Relaxed crystal structures

NiTeO4 (P21/c), relaxed in HSE06:
{"group": "P2_1/c", "cell": {"a": 5.539, "b": 4.663, "c": 5.544, "beta": 113.35}, "sites": [["Ni", "2a", 0, 0, 0], ["Te", "2d", 0.5, 0, 0.5], ["O", "4e", 0.1752, 0.1794, 0.3624], ["O", "4e", 0.3548, 0.7165, 0.6703]]}
